Relaxed structures from a DFT study of these cases:
- a 2-atom Sb cluster on bare monoclinic HfO2(-111)
- a single Sb adatom on bare monoclinic HfO2(-111)
- a 3-atom Sb cluster on bare monoclinic HfO2(-111)
- a 4-atom Sb cluster on bare monoclinic HfO2(-111)
- a 5-atom Sb cluster on bare monoclinic HfO2(-111)
- a 6-atom Sb cluster on bare monoclinic HfO2(-111)

They can include metastable forms and reference structures, such as a clean host or a free molecule. Learned potentials proposed many of the starting structures, and made any amorphous part.

A slab (Hf36O72Sb5, net moment 1 μB), relaxed in r2SCAN+rVV10 with the first 36 atoms held:
113
Lattice="11.8704 0 0 -4.9449 11.0328 0 0 0 27.3" pbc="T T F"
O 7.924 3.174 2
O 2.319 6.852 2
O -3.286 10.529 2
O 10.59 0.416 2.448
O 4.985 4.093 2.448
O -0.62 7.771 2.448
O 4.385 0.5 2.553
O -1.22 4.177 2.553
O 5.045 7.855 2.553
O 8.164 0.628 2.949
Hf 9.442 2.306 2.904
O 2.559 4.306 2.949
Hf 3.837 5.984 2.904
O -3.046 7.983 2.949
Hf -1.768 9.662 2.904
O 1.771 1.988 3.136
O 8.036 5.665 3.136
O 2.431 9.343 3.136
Hf 3.79 2.556 3.16
Hf -1.815 6.234 3.16
Hf 4.451 9.911 3.16
Hf 6.25 0.095 3.445
Hf 0.579 0.316 3.425
Hf 0.645 3.772 3.445
Hf 6.844 3.994 3.425
Hf 6.91 7.45 3.445
Hf 1.239 7.671 3.425
O 5.826 2.098 3.943
O 0.221 5.776 3.943
O 6.486 9.454 3.943
O -0.571 2.208 4.154
O 5.695 5.886 4.154
O 0.09 9.564 4.154
O 8.513 3.06 4.492
O 2.908 6.738 4.492
O -2.697 10.416 4.492
O 3.737 2.889 5.135
O -1.873 6.578 5.133
O 4.392 10.246 5.128
O 6.635 0.184 5.497
O 1.036 3.853 5.5
O 7.294 7.52 5.5
O 0.227 0.269 5.733
O 6.497 3.945 5.729
O 0.886 7.617 5.734
Hf 5.481 2.021 6.034
Hf -0.124 5.705 6.031
Hf 6.154 9.383 6.046
O 4.209 0.432 6.209
O -1.39 4.106 6.188
O 4.882 7.777 6.232
Hf -0.281 2.243 6.28
Hf 5.97 5.919 6.281
Hf 0.378 9.605 6.274
Hf 8.544 3.528 6.476
O 4.027 5.346 6.549
Hf 2.929 7.207 6.492
Hf -2.683 10.873 6.516
O 9.642 1.685 6.578
O -1.555 9.029 6.575
Hf 8.377 0.077 6.742
Hf 2.768 3.751 6.747
Hf -2.841 7.463 6.752
O 2.422 9.19 7.043
O 1.768 1.83 7.059
O 8.03 5.517 7.054
O 7.222 1.932 7.279
O 1.609 5.593 7.287
O -3.985 9.276 7.26
O 4.534 2.907 7.648
O -1.101 6.554 7.636
O 5.151 10.255 7.617
O -0.244 2.752 8.286
O 5.979 6.281 8.33
O 0.418 10.119 8.274
O 8.818 3.599 8.607
O 3.251 7.211 8.602
O -2.39 10.904 8.662
O 8.037 0.014 8.839
O 2.442 3.679 8.842
O -3.198 7.35 8.847
Hf 7.744 5.407 9.241
Hf 1.413 1.76 9.337
Hf 7.608 2.017 9.332
Hf 2.008 5.668 9.343
Hf 2.048 9.149 9.328
Hf -3.595 9.355 9.444
O 0.171 0.117 9.503
Hf 4.475 3.224 9.623
Hf -1.119 6.893 9.601
O 0.9 7.456 9.593
Hf 5.114 10.568 9.611
O 6.508 3.813 9.718
O 6.292 8.781 9.651
O 5.701 1.485 9.82
Hf 5.008 7.179 9.836
Hf -1.174 3.456 9.892
O 0.11 5.142 9.878
Hf -0.529 10.829 9.878
O -1.583 8.884 10.091
O 9.469 1.644 10.201
O 3.28 1.695 10.32
O 3.882 5.292 10.256
O -2.348 5.354 10.334
O 3.897 9.005 10.268
O 0.324 2.555 10.784
O 6.688 6.349 10.816
O 1.004 9.969 10.771
Sb -3.571 9.571 12.506
Sb 7.335 6.888 12.7
Sb 5.702 10.65 12.987
Sb 4.801 7.964 13.479
Sb 6.234 9.382 15.426

A slab (Hf36O72Sb5, net moment 1 μB), relaxed in r2SCAN+rVV10 with the first 36 atoms held:
113
Lattice="11.8704 0 0 -4.9449 11.0328 0 0 0 27.3" pbc="T T F"
O 7.924 3.174 2
O 2.319 6.852 2
O -3.286 10.529 2
O 10.59 0.416 2.448
O 4.985 4.093 2.448
O -0.62 7.771 2.448
O 4.385 0.5 2.553
O -1.22 4.177 2.553
O 5.045 7.855 2.553
O 8.164 0.628 2.949
Hf 9.442 2.306 2.904
O 2.559 4.306 2.949
Hf 3.837 5.984 2.904
O -3.046 7.983 2.949
Hf -1.768 9.662 2.904
O 1.771 1.988 3.136
O 8.036 5.665 3.136
O 2.431 9.343 3.136
Hf 3.79 2.556 3.16
Hf -1.815 6.234 3.16
Hf 4.451 9.911 3.16
Hf 6.25 0.095 3.445
Hf 0.579 0.316 3.425
Hf 0.645 3.772 3.445
Hf 6.844 3.994 3.425
Hf 6.91 7.45 3.445
Hf 1.239 7.671 3.425
O 5.826 2.098 3.943
O 0.221 5.776 3.943
O 6.486 9.454 3.943
O -0.571 2.208 4.154
O 5.695 5.886 4.154
O 0.09 9.564 4.154
O 8.513 3.06 4.492
O 2.908 6.738 4.492
O -2.697 10.416 4.492
O 3.739 2.888 5.129
O -1.872 6.587 5.137
O 4.397 10.244 5.127
O 6.633 0.176 5.497
O 1.029 3.86 5.497
O 7.305 7.533 5.504
O 0.222 0.257 5.735
O 6.496 3.942 5.735
O 0.889 7.627 5.733
Hf 5.485 2.022 6.032
Hf -0.137 5.717 6.045
Hf 6.159 9.373 6.041
O 4.211 0.431 6.217
O -1.396 4.109 6.184
O 4.882 7.779 6.198
Hf -0.285 2.244 6.266
Hf 5.988 5.92 6.275
Hf 0.366 9.604 6.288
Hf 8.54 3.54 6.498
Hf 2.941 7.2 6.476
Hf -2.685 10.879 6.502
O 9.642 1.673 6.571
O 4.038 5.347 6.561
O -1.564 9.038 6.586
Hf 8.379 0.086 6.727
Hf 2.764 3.758 6.73
Hf -2.827 7.438 6.786
O 1.761 1.835 7.029
O 2.43 9.183 7.045
O 8.031 5.52 7.059
O 7.215 1.913 7.277
O 1.623 5.608 7.265
O -3.982 9.274 7.297
O 4.526 2.896 7.639
O 5.147 10.226 7.626
O -1.096 6.565 7.659
O -0.262 2.747 8.263
O 5.99 6.356 8.29
O 0.447 10.099 8.308
O 8.814 3.55 8.607
O 3.235 7.26 8.605
O -2.385 10.946 8.645
O 2.425 3.691 8.807
O 3.088 11.024 8.826
O -3.191 7.356 8.89
Hf 2.136 9.078 9.234
Hf 1.384 1.796 9.308
Hf 7.602 1.993 9.33
Hf 7.684 5.445 9.335
Hf 1.995 5.678 9.319
Hf -3.594 9.366 9.414
O 0.177 0.129 9.484
Hf 4.469 3.246 9.602
O 0.906 7.476 9.587
Hf 5.118 10.576 9.596
O 6.487 3.78 9.652
Hf -1.13 6.898 9.694
O 0.101 5.13 9.796
O 6.32 8.821 9.759
Hf -0.607 10.867 9.844
O 5.696 1.454 9.867
Hf -1.2 3.468 9.866
Hf 5.087 7.144 9.874
O -1.592 8.96 10.033
O 9.464 1.596 10.216
O 3.867 5.28 10.213
O 3.261 1.726 10.263
O -2.35 5.3 10.311
O 3.904 9.027 10.332
O 0.317 2.577 10.761
O 6.613 6.292 10.783
O 1.044 9.921 10.814
Sb -3.791 9.959 12.644
Sb 0.74 9.611 12.806
Sb -0.404 7.048 12.882
Sb -3.09 7.348 12.987
Sb 3.476 0.35 13.086

A slab (Hf36O72Sb5, net moment 1 μB), relaxed in r2SCAN+rVV10 with the first 36 atoms held:
113
Lattice="11.8704 0 0 -4.9449 11.0328 0 0 0 27.3" pbc="T T F"
O 7.924 3.174 2
O 2.319 6.852 2
O -3.286 10.529 2
O 10.59 0.416 2.448
O 4.985 4.093 2.448
O -0.62 7.771 2.448
O 4.385 0.5 2.553
O -1.22 4.177 2.553
O 5.045 7.855 2.553
O 8.164 0.628 2.949
Hf 9.442 2.306 2.904
O 2.559 4.306 2.949
Hf 3.837 5.984 2.904
O -3.046 7.983 2.949
Hf -1.768 9.662 2.904
O 1.771 1.988 3.136
O 8.036 5.665 3.136
O 2.431 9.343 3.136
Hf 3.79 2.556 3.16
Hf -1.815 6.234 3.16
Hf 4.451 9.911 3.16
Hf 6.25 0.095 3.445
Hf 0.579 0.316 3.425
Hf 0.645 3.772 3.445
Hf 6.844 3.994 3.425
Hf 6.91 7.45 3.445
Hf 1.239 7.671 3.425
O 5.826 2.098 3.943
O 0.221 5.776 3.943
O 6.486 9.454 3.943
O -0.571 2.208 4.154
O 5.695 5.886 4.154
O 0.09 9.564 4.154
O 8.513 3.06 4.492
O 2.908 6.738 4.492
O -2.697 10.416 4.492
O 3.732 2.902 5.133
O -1.868 6.577 5.128
O 4.393 10.231 5.129
O 6.635 0.169 5.499
O 1.033 3.853 5.501
O 7.296 7.539 5.498
O 0.228 0.261 5.729
O 6.494 3.947 5.736
O 0.89 7.621 5.731
Hf 5.477 2.033 6.027
Hf 6.145 9.37 6.032
Hf -0.108 5.703 6.051
O 4.216 0.43 6.199
O -1.385 4.109 6.207
O 4.874 7.78 6.219
Hf -0.284 2.239 6.267
Hf 5.986 5.926 6.292
Hf 0.365 9.591 6.269
O 9.633 1.67 6.545
Hf 8.539 3.544 6.493
Hf 2.931 7.172 6.502
Hf -2.676 10.897 6.487
O 4.05 5.343 6.576
O -1.569 9.039 6.572
Hf 8.378 0.093 6.723
Hf -2.83 7.433 6.745
Hf 2.754 3.774 6.767
O 1.766 1.84 7.046
O 8.036 5.521 7.046
O 2.424 9.166 7.059
O 7.215 1.924 7.265
O 1.631 5.603 7.285
O -3.989 9.277 7.286
O 4.508 2.877 7.643
O -1.102 6.587 7.625
O 5.185 10.259 7.631
O -0.294 2.644 8.273
O 6.023 6.404 8.302
O 0.415 10.075 8.298
O 8.829 3.548 8.604
O -2.366 10.922 8.604
O 3.228 7.246 8.663
O 3.074 11.03 8.796
O 2.41 3.685 8.857
O -3.151 7.366 8.855
Hf 2.135 9.068 9.223
Hf 1.404 1.795 9.329
Hf 7.602 1.985 9.319
Hf 7.679 5.449 9.344
Hf -3.608 9.356 9.34
Hf 2.035 5.686 9.48
O 0.855 7.487 9.545
O 0.239 0.113 9.632
Hf 4.481 3.211 9.606
O 6.501 3.764 9.625
O 0.038 5.112 9.605
Hf -1.133 6.875 9.621
Hf 5.14 10.611 9.594
Hf -1.219 3.472 9.837
Hf -0.6 10.843 9.815
O 5.708 1.425 9.862
Hf 5.102 7.137 9.938
O 6.359 8.838 9.86
O 4.02 5.193 10.105
O 9.46 1.582 10.216
O -1.73 9.025 10.25
O 3.268 1.651 10.311
O -2.339 5.333 10.317
O 3.925 9.114 10.273
O 0.319 2.612 10.753
O 6.646 6.273 10.79
O 1.01 9.918 10.812
Sb 1.013 4.973 12.432
Sb 3.265 7.442 12.587
Sb 1.31 9.427 12.78
Sb -0.536 7.249 13.231
Sb 1.763 6.389 14.753

A slab (Hf36O72Sb5, net moment 1 μB), relaxed in r2SCAN+rVV10 with the first 36 atoms held:
113
Lattice="11.8704 0 0 -4.9449 11.0328 0 0 0 27.3" pbc="T T F"
O 7.924 3.174 2
O 2.319 6.852 2
O -3.286 10.529 2
O 10.59 0.416 2.448
O 4.985 4.093 2.448
O -0.62 7.771 2.448
O 4.385 0.5 2.553
O -1.22 4.177 2.553
O 5.045 7.855 2.553
O 8.164 0.628 2.949
Hf 9.442 2.306 2.904
O 2.559 4.306 2.949
Hf 3.837 5.984 2.904
O -3.046 7.983 2.949
Hf -1.768 9.662 2.904
O 1.771 1.988 3.136
O 8.036 5.665 3.136
O 2.431 9.343 3.136
Hf 3.79 2.556 3.16
Hf -1.815 6.234 3.16
Hf 4.451 9.911 3.16
Hf 6.25 0.095 3.445
Hf 0.579 0.316 3.425
Hf 0.645 3.772 3.445
Hf 6.844 3.994 3.425
Hf 6.91 7.45 3.445
Hf 1.239 7.671 3.425
O 5.826 2.098 3.943
O 0.221 5.776 3.943
O 6.486 9.454 3.943
O -0.571 2.208 4.154
O 5.695 5.886 4.154
O 0.09 9.564 4.154
O 8.513 3.06 4.492
O 2.908 6.738 4.492
O -2.697 10.416 4.492
O 3.735 2.904 5.133
O -1.87 6.558 5.129
O 4.397 10.259 5.13
O 6.637 0.182 5.501
O 1.036 3.86 5.502
O 7.296 7.526 5.496
O 0.229 0.271 5.737
O 6.496 3.945 5.731
O 0.884 7.613 5.732
Hf -0.113 5.691 6.032
Hf 6.142 9.384 6.027
Hf 5.477 2.036 6.06
O 4.215 0.429 6.196
O -1.393 4.106 6.202
O 4.874 7.787 6.189
Hf -0.277 2.251 6.288
Hf 5.969 5.916 6.27
Hf 0.378 9.597 6.264
Hf 8.542 3.509 6.492
Hf 2.927 7.222 6.487
Hf -2.672 10.899 6.495
O 9.653 1.669 6.583
O 4.039 5.364 6.583
O -1.572 9.024 6.555
Hf 8.363 0.085 6.749
Hf -2.831 7.448 6.722
Hf 2.793 3.747 6.774
O 2.422 9.198 7.03
O 1.768 1.844 7.057
O 8.025 5.498 7.054
O 7.237 1.926 7.285
O 1.618 5.595 7.293
O -3.998 9.275 7.264
O 4.504 2.892 7.647
O -1.088 6.568 7.634
O 5.167 10.224 7.641
O -0.241 2.751 8.294
O 6.021 6.422 8.297
O 0.382 10.037 8.27
O 8.836 3.583 8.649
O 3.229 7.269 8.599
O -2.386 10.896 8.597
O 8.011 0 8.838
O -3.193 7.358 8.799
O 2.459 3.695 8.892
Hf 7.726 5.403 9.222
Hf 1.412 1.774 9.341
Hf 1.99 5.696 9.341
Hf 2.052 9.162 9.343
Hf -3.612 9.344 9.319
Hf 7.623 2.003 9.387
O 6.473 3.81 9.526
O 0.225 0.096 9.606
Hf -1.141 6.932 9.596
O 0.882 7.482 9.618
Hf 5.136 10.574 9.603
O 5.664 1.454 9.693
Hf 4.463 3.213 9.727
Hf 4.996 7.178 9.815
Hf -0.557 10.834 9.836
Hf -1.165 3.47 9.923
O 0.086 5.172 9.882
O 6.368 8.791 9.88
O 9.593 1.537 10.091
O -1.753 8.942 10.216
O 3.251 1.617 10.31
O -2.359 5.43 10.284
O 3.852 5.406 10.251
O 3.922 9.024 10.312
O 0.362 2.591 10.784
O 6.59 6.212 10.822
O 0.965 9.975 10.768
Sb 7.031 1.482 12.582
Sb 8.853 3.73 12.698
Sb 4.894 3.382 12.841
Sb 6.668 5.591 12.795
Sb 8.013 2.445 15.017

A slab (Hf36O72Sb5, net moment 1 μB), relaxed in PBEsol with the first 36 atoms held:
113
Lattice="11.8704 0 0 -4.9449 11.0328 0 0 0 27.3" pbc="T T F"
O 7.924 3.174 2
O 2.319 6.852 2
O -3.286 10.529 2
O 10.59 0.416 2.448
O 4.985 4.093 2.448
O -0.62 7.771 2.448
O 4.385 0.5 2.553
O -1.22 4.177 2.553
O 5.045 7.855 2.553
O 8.164 0.628 2.949
Hf 9.442 2.306 2.904
O 2.559 4.306 2.949
Hf 3.837 5.984 2.904
O -3.046 7.983 2.949
Hf -1.768 9.662 2.904
O 1.771 1.988 3.136
O 8.036 5.665 3.136
O 2.431 9.343 3.136
Hf 3.79 2.556 3.16
Hf -1.815 6.234 3.16
Hf 4.451 9.911 3.16
Hf 6.25 0.095 3.445
Hf 0.579 0.316 3.425
Hf 0.645 3.772 3.445
Hf 6.844 3.994 3.425
Hf 6.91 7.45 3.445
Hf 1.239 7.671 3.425
O 5.826 2.098 3.943
O 0.221 5.776 3.943
O 6.486 9.454 3.943
O -0.571 2.208 4.154
O 5.695 5.886 4.154
O 0.09 9.564 4.154
O 8.513 3.06 4.492
O 2.908 6.738 4.492
O -2.697 10.416 4.492
O 3.737 2.886 5.128
O -1.874 6.584 5.136
O 4.396 10.242 5.127
O 6.631 0.175 5.496
O 1.026 3.861 5.495
O 7.304 7.533 5.502
O 0.224 0.256 5.732
O 6.498 3.941 5.731
O 0.891 7.626 5.729
Hf 5.482 2.016 6.024
Hf -0.141 5.712 6.038
Hf 6.157 9.368 6.034
O 4.208 0.428 6.215
O -1.399 4.106 6.179
O 4.878 7.778 6.192
Hf -0.282 2.244 6.262
Hf 5.99 5.922 6.27
Hf 0.368 9.605 6.289
Hf 8.535 3.538 6.496
Hf 2.935 7.2 6.476
Hf -2.69 10.876 6.503
O 9.644 1.672 6.571
O 4.04 5.349 6.564
O -1.563 9.037 6.584
Hf 8.38 0.088 6.729
Hf 2.764 3.761 6.73
Hf -2.826 7.44 6.787
O 1.756 1.834 7.028
O 2.424 9.183 7.048
O 8.026 5.518 7.057
O 7.217 1.91 7.27
O 1.623 5.605 7.262
O -3.982 9.271 7.294
O 4.524 2.898 7.628
O 5.148 10.223 7.62
O -1.095 6.564 7.654
O -0.26 2.755 8.257
O 5.994 6.372 8.283
O 0.442 10.1 8.309
O 8.811 3.55 8.604
O 3.231 7.26 8.605
O -2.387 10.947 8.647
O 2.423 3.688 8.803
O 3.087 11.022 8.822
O -3.19 7.355 8.885
Hf 2.132 9.074 9.236
Hf 1.384 1.792 9.301
Hf 7.602 1.992 9.321
Hf 7.686 5.441 9.325
Hf 1.998 5.676 9.313
Hf -3.587 9.364 9.412
O 0.178 0.125 9.485
Hf 4.469 3.245 9.589
O 6.486 3.781 9.641
O 0.905 7.47 9.594
Hf 5.116 10.573 9.588
Hf -1.133 6.894 9.688
O 0.105 5.128 9.809
O 6.325 8.823 9.777
O 5.696 1.46 9.868
Hf -1.198 3.465 9.857
Hf 5.09 7.144 9.866
Hf -0.606 10.868 9.853
O -1.592 8.957 10.026
O 9.463 1.592 10.205
O 3.87 5.276 10.199
O 3.261 1.73 10.258
O -2.35 5.297 10.298
O 3.909 9.025 10.318
O 0.309 2.565 10.753
O 6.615 6.287 10.778
O 1.049 9.917 10.815
Sb -3.839 9.969 12.621
Sb 0.647 9.579 12.808
Sb -0.48 7.023 12.863
Sb -3.162 7.346 12.908
Sb 3.425 0.343 13.02

A slab (Hf36O72Sb5, net moment 1 μB), relaxed in rev-vdW-DF2 with the first 36 atoms held:
113
Lattice="11.8704 0 0 -4.9449 11.0328 0 0 0 27.3" pbc="T T F"
O 7.924 3.174 2
O 2.319 6.852 2
O -3.286 10.529 2
O 10.59 0.416 2.448
O 4.985 4.093 2.448
O -0.62 7.771 2.448
O 4.385 0.5 2.553
O -1.22 4.177 2.553
O 5.045 7.855 2.553
O 8.164 0.628 2.949
Hf 9.442 2.306 2.904
O 2.559 4.306 2.949
Hf 3.837 5.984 2.904
O -3.046 7.983 2.949
Hf -1.768 9.662 2.904
O 1.771 1.988 3.136
O 8.036 5.665 3.136
O 2.431 9.343 3.136
Hf 3.79 2.556 3.16
Hf -1.815 6.234 3.16
Hf 4.451 9.911 3.16
Hf 6.25 0.095 3.445
Hf 0.579 0.316 3.425
Hf 0.645 3.772 3.445
Hf 6.844 3.994 3.425
Hf 6.91 7.45 3.445
Hf 1.239 7.671 3.425
O 5.826 2.098 3.943
O 0.221 5.776 3.943
O 6.486 9.454 3.943
O -0.571 2.208 4.154
O 5.695 5.886 4.154
O 0.09 9.564 4.154
O 8.513 3.06 4.492
O 2.908 6.738 4.492
O -2.697 10.416 4.492
O 3.734 2.888 5.142
O 4.392 10.242 5.141
O -1.878 6.587 5.151
O 6.636 0.178 5.509
O 1.031 3.863 5.51
O 7.308 7.535 5.517
O 0.887 7.624 5.749
O 0.22 0.254 5.753
O 6.494 3.939 5.752
Hf 5.483 2.019 6.046
Hf -0.14 5.716 6.061
Hf 6.157 9.371 6.056
O 4.205 0.428 6.234
O -1.401 4.106 6.2
O 4.877 7.776 6.215
Hf -0.283 2.246 6.287
Hf 5.989 5.922 6.296
Hf 0.368 9.606 6.311
Hf 8.532 3.531 6.519
Hf 2.932 7.194 6.497
Hf -2.692 10.87 6.524
O 9.642 1.667 6.593
O 4.037 5.343 6.582
O -1.565 9.031 6.608
Hf 8.378 0.079 6.757
Hf 2.763 3.752 6.759
Hf -2.828 7.431 6.817
O 1.756 1.831 7.057
O 8.026 5.515 7.088
O 2.424 9.18 7.075
O 7.208 1.903 7.312
O 1.615 5.6 7.301
O -3.99 9.265 7.335
O 4.527 2.886 7.676
O -1.094 6.553 7.698
O 5.15 10.214 7.664
O -0.27 2.743 8.303
O 5.982 6.355 8.33
O 0.433 10.093 8.348
O 8.814 3.546 8.641
O 3.234 7.256 8.64
O -2.383 10.941 8.682
O 2.422 3.682 8.848
O -3.192 7.348 8.935
O 3.087 11.016 8.869
Hf 2.128 9.072 9.285
Hf 1.381 1.79 9.355
Hf 7.598 1.986 9.378
Hf 7.681 5.438 9.383
Hf 1.992 5.672 9.366
O 0.172 0.123 9.542
Hf -3.593 9.36 9.466
O 0.898 7.469 9.644
Hf 5.111 10.565 9.648
Hf 4.463 3.238 9.652
O 6.482 3.776 9.704
Hf -1.138 6.887 9.749
O 6.318 8.812 9.827
O 5.694 1.45 9.931
Hf -1.207 3.456 9.923
O 0.099 5.119 9.865
Hf 5.079 7.133 9.931
Hf -0.61 10.858 9.912
O -1.601 8.952 10.111
O 9.454 1.589 10.285
O 3.252 1.719 10.332
O 3.856 5.273 10.281
O -2.359 5.286 10.379
O 3.897 9.014 10.398
O 0.316 2.562 10.824
O 6.614 6.28 10.847
O 1.052 9.914 10.875
Sb -3.818 9.958 12.718
Sb 0.738 9.59 12.9
Sb -0.413 7.004 12.952
Sb 3.468 0.357 13.149
Sb -3.122 7.317 13.065

A slab (Hf36O72Sb5, net moment 1 μB), relaxed in PBEsol with the first 36 atoms held:
113
Lattice="11.8704 0 0 -4.9449 11.0328 0 0 0 27.3" pbc="T T F"
O 7.924 3.174 2
O 2.319 6.852 2
O -3.286 10.529 2
O 10.59 0.416 2.448
O 4.985 4.093 2.448
O -0.62 7.771 2.448
O 4.385 0.5 2.553
O -1.22 4.177 2.553
O 5.045 7.855 2.553
O 8.164 0.628 2.949
Hf 9.442 2.306 2.904
O 2.559 4.306 2.949
Hf 3.837 5.984 2.904
O -3.046 7.983 2.949
Hf -1.768 9.662 2.904
O 1.771 1.988 3.136
O 8.036 5.665 3.136
O 2.431 9.343 3.136
Hf 3.79 2.556 3.16
Hf -1.815 6.234 3.16
Hf 4.451 9.911 3.16
Hf 6.25 0.095 3.445
Hf 0.579 0.316 3.425
Hf 0.645 3.772 3.445
Hf 6.844 3.994 3.425
Hf 6.91 7.45 3.445
Hf 1.239 7.671 3.425
O 5.826 2.098 3.943
O 0.221 5.776 3.943
O 6.486 9.454 3.943
O -0.571 2.208 4.154
O 5.695 5.886 4.154
O 0.09 9.564 4.154
O 8.513 3.06 4.492
O 2.908 6.738 4.492
O -2.697 10.416 4.492
O 3.729 2.898 5.133
O -1.867 6.575 5.128
O 4.391 10.23 5.13
O 6.633 0.17 5.497
O 1.03 3.853 5.5
O 7.294 7.54 5.496
O 0.23 0.26 5.726
O 6.495 3.944 5.731
O 0.89 7.62 5.728
Hf 5.473 2.028 6.02
Hf -0.11 5.699 6.046
Hf 6.141 9.365 6.026
O 4.212 0.427 6.196
O -1.389 4.105 6.201
O 4.871 7.778 6.215
Hf -0.282 2.24 6.263
Hf 5.987 5.927 6.287
Hf 0.368 9.594 6.268
O 9.635 1.67 6.549
Hf 8.534 3.541 6.491
Hf 2.923 7.171 6.502
Hf -2.682 10.894 6.486
O 4.05 5.344 6.574
O -1.568 9.039 6.577
Hf 8.377 0.093 6.727
Hf -2.829 7.433 6.746
Hf 2.754 3.779 6.771
O 1.76 1.841 7.049
O 8.032 5.519 7.043
O 2.416 9.168 7.061
O 7.215 1.918 7.263
O 1.631 5.6 7.284
O -3.989 9.275 7.281
O 4.507 2.878 7.634
O -1.109 6.576 7.62
O 5.181 10.255 7.626
O -0.289 2.662 8.27
O 6.024 6.406 8.296
O 0.415 10.087 8.296
O 8.824 3.547 8.602
O -2.375 10.927 8.604
O 3.231 7.251 8.654
O 3.073 11.024 8.8
O 2.412 3.687 8.858
O -3.154 7.366 8.851
Hf 2.128 9.063 9.229
Hf 1.404 1.794 9.32
Hf 7.601 1.984 9.313
Hf 7.673 5.445 9.334
Hf -3.609 9.359 9.332
Hf 2.042 5.697 9.486
O 0.841 7.487 9.514
O 0.232 0.117 9.629
Hf 4.479 3.205 9.596
O 6.5 3.759 9.622
O 0.042 5.113 9.627
Hf -1.141 6.874 9.617
Hf 5.133 10.604 9.588
Hf -1.225 3.472 9.828
Hf -0.6 10.84 9.814
O 5.708 1.427 9.87
Hf 5.104 7.139 9.932
O 6.359 8.843 9.863
O 4.031 5.188 10.095
O 9.461 1.582 10.206
O -1.738 9.024 10.242
O 3.265 1.651 10.302
O -2.343 5.328 10.305
O 3.924 9.106 10.283
O 0.316 2.614 10.757
O 6.646 6.269 10.781
O 0.991 9.913 10.813
Sb 0.972 4.857 12.358
Sb 3.124 7.251 12.404
Sb 1.276 9.3 12.773
Sb -0.593 7.144 13.158
Sb 1.699 6.33 14.683

A slab (Hf36O72Sb5, net moment 1 μB), relaxed in rev-vdW-DF2 with the first 36 atoms held:
113
Lattice="11.8704 0 0 -4.9449 11.0328 0 0 0 27.3" pbc="T T F"
O 7.924 3.174 2
O 2.319 6.852 2
O -3.286 10.529 2
O 10.59 0.416 2.448
O 4.985 4.093 2.448
O -0.62 7.771 2.448
O 4.385 0.5 2.553
O -1.22 4.177 2.553
O 5.045 7.855 2.553
O 8.164 0.628 2.949
Hf 9.442 2.306 2.904
O 2.559 4.306 2.949
Hf 3.837 5.984 2.904
O -3.046 7.983 2.949
Hf -1.768 9.662 2.904
O 1.771 1.988 3.136
O 8.036 5.665 3.136
O 2.431 9.343 3.136
Hf 3.79 2.556 3.16
Hf -1.815 6.234 3.16
Hf 4.451 9.911 3.16
Hf 6.25 0.095 3.445
Hf 0.579 0.316 3.425
Hf 0.645 3.772 3.445
Hf 6.844 3.994 3.425
Hf 6.91 7.45 3.445
Hf 1.239 7.671 3.425
O 5.826 2.098 3.943
O 0.221 5.776 3.943
O 6.486 9.454 3.943
O -0.571 2.208 4.154
O 5.695 5.886 4.154
O 0.09 9.564 4.154
O 8.513 3.06 4.492
O 2.908 6.738 4.492
O -2.697 10.416 4.492
O 3.726 2.901 5.147
O -1.873 6.575 5.143
O 4.387 10.229 5.144
O 6.638 0.171 5.511
O 1.035 3.854 5.514
O 7.299 7.541 5.511
O 0.225 0.257 5.747
O 0.888 7.618 5.747
O 6.491 3.943 5.753
Hf 5.473 2.031 6.042
Hf 6.142 9.368 6.048
Hf -0.111 5.701 6.067
O 4.21 0.426 6.218
O -1.39 4.104 6.228
O 4.869 7.777 6.241
Hf -0.283 2.24 6.289
Hf 5.988 5.928 6.315
Hf 0.368 9.593 6.291
Hf 8.53 3.534 6.513
Hf 2.921 7.164 6.523
Hf -2.684 10.888 6.508
O 9.631 1.664 6.564
O 4.049 5.338 6.597
O -1.571 9.034 6.592
Hf 8.375 0.084 6.755
Hf 2.751 3.768 6.799
Hf -2.831 7.425 6.776
O 1.761 1.837 7.077
O 8.031 5.516 7.074
O 2.417 9.162 7.092
O 7.207 1.913 7.303
O 1.623 5.595 7.322
O -3.997 9.268 7.323
O 4.51 2.868 7.68
O -1.1 6.577 7.662
O 5.186 10.249 7.67
O -0.304 2.632 8.315
O 6.014 6.395 8.344
O 0.403 10.069 8.338
O 8.827 3.543 8.638
O -2.37 10.919 8.64
O 3.226 7.24 8.699
O 3.072 11.019 8.843
O 2.408 3.677 8.903
O -3.155 7.355 8.899
Hf 2.125 9.061 9.278
Hf 1.4 1.786 9.378
Hf 7.598 1.978 9.368
Hf 7.671 5.442 9.395
Hf -3.612 9.35 9.389
Hf 2.032 5.681 9.54
O 0.845 7.478 9.61
Hf 5.13 10.598 9.647
O 0.231 0.107 9.697
Hf 4.474 3.198 9.657
O 6.496 3.756 9.684
O 0.032 5.098 9.657
Hf -1.142 6.862 9.675
O 5.705 1.416 9.925
Hf -1.232 3.458 9.891
O 6.354 8.829 9.918
Hf -0.605 10.829 9.877
Hf 5.091 7.127 9.995
O 4.017 5.183 10.175
O 9.449 1.576 10.286
O -1.746 9.016 10.32
O 3.914 9.098 10.349
O 3.258 1.64 10.382
O -2.349 5.318 10.387
O 0.319 2.607 10.82
O 6.644 6.264 10.855
O 1.004 9.91 10.876
Sb 1.008 4.893 12.484
Sb 3.236 7.375 12.65
Sb 1.277 9.378 12.876
Sb -0.592 7.181 13.277
Sb 1.718 6.336 14.841
